Relaxed structures: RuPd8

In RuPd8, every Ru atom was replaced by Mn or Os. Each began in the structure of RuPd8, and the atoms and the lattice relaxed within its symmetry.

RuPd8 (I4/mmm), spin-polarized, relaxed in PBEsol (our DFT code):
{"group": "I4/mmm", "cell": {"a": 8.204, "c": 3.87}, "sites": [["Pd", "8h", 0.164, 0.164, 0.5], ["Pd", "8i", 0, 0.3308, 0], ["Ru", "2a", 0, 0, 0]]}

RuPd8 (I4/mmm), spin-polarized, relaxed in LDA (VASP) (doubtful):
{"group": "I4/mmm", "cell": {"a": 8.138, "c": 3.828}, "sites": [["Pd", "8h", 0.164, 0.164, 0.5], ["Pd", "8i", 0, 0.3307, 0], ["Ru", "2a", 0, 0, 0]]}

RuPd8 (I4/mmm), spin-polarized, relaxed in MS1 (VASP):
{"group": "I4/mmm", "cell": {"a": 8.238, "c": 3.882}, "sites": [["Pd", "8h", 0.1641, 0.1641, 0.5], ["Pd", "8i", 0, 0.3312, 0], ["Ru", "2a", 0, 0, 0]]}

RuPd8 (I4/mmm), spin-polarized, relaxed in r2SCAN+D3(BJ)-ATM (our DFT code):
{"group": "I4/mmm", "cell": {"a": 8.281, "c": 3.895}, "sites": [["Pd", "8h", 0.1644, 0.1644, 0.5], ["Pd", "8i", 0, 0.3314, 0], ["Ru", "2a", 0, 0, 0]]}

RuPd8 (I4/mmm), spin-polarized, relaxed in HSE06 (our DFT code):
{"group": "I4/mmm", "cell": {"a": 8.314, "c": 3.902}, "sites": [["Pd", "8h", 0.1641, 0.1641, 0.5], ["Pd", "8i", 0, 0.3308, 0], ["Ru", "2a", 0, 0, 0]]}

OsPd8 (I4/mmm), spin-polarized, relaxed in PBEsol (our DFT code) (doubtful: two programs disagree under PBEsol):
{"group": "I4/mmm", "cell": {"a": 8.202, "c": 3.868}, "sites": [["Os", "2a", 0, 0, 0], ["Pd", "8h", 0.1628, 0.1628, 0.5], ["Pd", "8i", 0, 0.3296, 0]]}

OsPd8 (I4/mmm), spin-polarized, relaxed in LDA (VASP) (doubtful):
{"group": "I4/mmm", "cell": {"a": 8.141, "c": 3.839}, "sites": [["Os", "2a", 0, 0, 0], ["Pd", "8h", 0.1632, 0.1632, 0.5], ["Pd", "8i", 0, 0.3298, 0]]}

OsPd8 (I4/mmm), spin-polarized, relaxed in MS1 (VASP):
{"group": "I4/mmm", "cell": {"a": 8.21, "c": 3.87}, "sites": [["Os", "2a", 0, 0, 0], ["Pd", "8h", 0.1625, 0.1625, 0.5], ["Pd", "8i", 0, 0.3292, 0]]}

OsPd8 (I4/mmm), spin-polarized, relaxed in r2SCAN+D3(BJ)-ATM (our DFT code):
{"group": "I4/mmm", "cell": {"a": 8.247, "c": 3.899}, "sites": [["Os", "2a", 0, 0, 0], ["Pd", "8h", 0.1633, 0.1633, 0.5], ["Pd", "8i", 0, 0.33, 0]]}

OsPd8 (I4/mmm), spin-polarized, relaxed in HSE06 (our DFT code) (doubtful):
{"group": "I4/mmm", "cell": {"a": 8.314, "c": 3.902}, "sites": [["Os", "2a", 0, 0, 0], ["Pd", "8h", 0.1636, 0.1636, 0.5], ["Pd", "8i", 0, 0.3305, 0]]}
